Relaxed structures: Pnma La2TiO5(100) on Fm-3m NaCl(100)

1 cell of La2TiO5(100) on 3 of NaCl(100), with [010] along [011]; the film is strained by +3.5% and +0.2% in the plane and −2.0% along its normal. The learned potential PET-MAD placed the film on the substrate, for up to three pairs of terminations. DFT then relaxed up to 6 Å on each side of the interface, with the rest of the substrate held and the rest of the film rigid, and the same atoms of each slab alone.

The interface (21 Cl, 16 La, 21 Na, 40 O and 8 Ti atoms), relaxed in r2SCAN+rVV10:
106
Lattice="3.9255 0 0 0 11.7764 0 0 0 53.76" pbc="T T F"
Cl 1.966 1.96 7.034
Cl 1.966 5.886 7.034
Cl 1.966 9.811 7.034
Na 0.003 -0.001 7.14
Na 0.003 3.925 7.14
Na 0.003 7.85 7.14
Na 1.974 1.968 9.848
Na 1.974 5.893 9.848
Na 1.974 9.819 9.848
Cl 0.003 -0.001 9.879
Cl 0.003 3.925 9.879
Cl 0.003 7.85 9.879
Na 0 0 12.646
Cl 1.963 1.963 12.646
Na 0 3.925 12.646
Cl 1.963 5.888 12.646
Na 0 7.851 12.646
Cl 1.963 9.814 12.646
Cl 0 0 15.422
Na 1.963 1.963 15.422
Cl 0 3.925 15.422
Na 1.963 5.888 15.422
Cl 0 7.851 15.422
Na 1.963 9.814 15.422
Na 0 0 18.198
Cl 1.963 1.963 18.198
Na 0 3.925 18.198
Cl 1.963 5.888 18.198
Na 0 7.851 18.198
Cl 1.963 9.814 18.198
Cl 3.916 7.802 20.938
Na 1.957 9.846 20.933
Cl 3.924 0.026 20.962
Na 1.956 5.906 20.995
Na 1.965 1.919 21.091
Cl 3.924 3.954 21.066
Na 3.89 8.062 23.643
Cl 1.934 9.785 23.581
Na 0.074 3.825 23.78
Na 3.922 11.613 23.876
Cl 1.994 1.858 23.969
Cl 1.897 6.173 24.214
O 0.024 3.92 25.927
O 3.738 11.344 26.073
La 3.671 5.878 26.821
La 3.653 1.982 26.984
Ti 3.714 10.372 27.515
O 3.685 8.373 27.754
O 1.706 5.863 28.094
O 1.717 10.235 28.078
O 1.698 2.335 28.308
O 3.673 0.106 28.633
O 3.652 4.168 28.687
Ti 1.668 4.147 29.003
La 1.716 8.131 29.325
La 1.709 0.219 29.925
O 1.692 4.452 30.738
O 3.673 7.471 30.77
O 1.705 9.886 31.031
O 3.666 0.929 31.215
La 3.667 5.367 32.002
La 3.665 9.338 32.433
Ti 3.667 1.299 32.95
O 1.705 1.335 33.443
O 3.667 3.144 33.355
O 1.703 5.518 33.383
O 3.667 7.225 33.805
O 1.704 9.035 33.897
O 3.666 11.407 33.869
Ti 1.703 7.189 34.299
La 1.704 3.45 34.815
La 1.704 11.252 35.251
O 1.704 6.816 36.033
O 3.666 4.012 36.233
O 1.704 1.582 36.406
O 3.667 10.561 36.608
La 3.666 6.119 37.388
La 3.668 2.148 37.823
Ti 3.667 10.187 38.342
O 3.666 8.341 38.738
O 1.705 5.967 38.766
O 1.703 10.15 38.837
O 3.666 4.261 39.192
O 3.666 0.079 39.261
O 1.704 2.452 39.29
Ti 1.705 4.299 39.688
La 1.704 8.035 40.203
La 1.703 0.234 40.639
O 1.703 4.673 41.423
O 3.667 7.473 41.623
O 1.711 9.921 41.802
O 3.644 1.115 41.955
La 3.683 5.4 42.837
La 3.681 9.258 43.271
Ti 3.631 1.385 43.68
O 1.642 1.385 44.069
O 1.732 5.381 44.227
O 3.658 3.201 44.282
O 3.694 7.221 44.504
O 3.659 11.43 44.54
O 1.734 9.176 44.823
Ti 1.73 7.141 45.163
La 1.743 3.377 45.607
La 1.74 11.426 45.816
O 2.73 1.54 46.545
O 1.734 6.682 46.748

The strained slab of Pnma La2TiO5(100) alone (16 La, 40 O and 8 Ti atoms), relaxed in r2SCAN+rVV10:
64
Lattice="3.9255 0 0 0 11.7764 0 0 0 34.56" pbc="T T F"
O 0.497 3.939 6.935
O 3.693 11.412 7.015
La 3.671 5.797 7.777
La 3.685 1.995 7.92
Ti 3.686 10.407 8.417
O 3.679 8.348 8.668
O 1.682 5.86 9.039
O 1.714 10.251 8.988
O 1.693 2.309 9.264
O 3.675 0.137 9.552
O 3.613 4.148 9.579
Ti 1.653 4.123 9.924
La 1.709 8.144 10.227
La 1.709 0.218 10.851
O 1.675 4.412 11.653
O 3.667 7.459 11.7
O 1.702 9.886 11.954
O 3.662 0.932 12.139
La 3.664 5.37 12.925
La 3.662 9.341 13.357
Ti 3.663 1.302 13.874
O 3.664 3.147 14.278
O 1.7 5.521 14.307
O 1.701 1.337 14.366
O 3.664 7.228 14.729
O 1.701 9.038 14.821
O 3.663 11.41 14.793
Ti 1.7 7.192 15.223
La 1.7 3.453 15.738
La 1.7 11.255 16.174
O 1.701 6.819 16.957
O 3.663 4.015 17.156
O 1.701 1.585 17.33
O 3.663 10.564 17.531
La 3.662 6.122 18.312
La 3.665 2.151 18.747
Ti 3.663 10.19 19.265
O 1.701 5.97 19.69
O 3.662 8.344 19.662
O 1.699 10.153 19.76
O 3.663 4.264 20.116
O 3.663 0.082 20.185
O 1.7 2.455 20.213
Ti 1.701 4.301 20.611
La 1.7 8.038 21.127
La 1.7 0.237 21.563
O 1.7 4.676 22.346
O 3.663 7.476 22.547
O 1.707 9.924 22.726
O 3.64 1.118 22.878
La 3.679 5.403 23.76
La 3.678 9.261 24.194
Ti 3.627 1.388 24.603
O 1.638 1.388 24.993
O 3.654 3.204 25.205
O 1.728 5.384 25.151
O 3.691 7.224 25.428
O 3.655 11.433 25.464
O 1.73 9.178 25.747
Ti 1.727 7.144 26.087
La 1.739 3.38 26.531
La 1.737 11.429 26.739
O 2.726 1.543 27.469
O 1.73 6.685 27.672
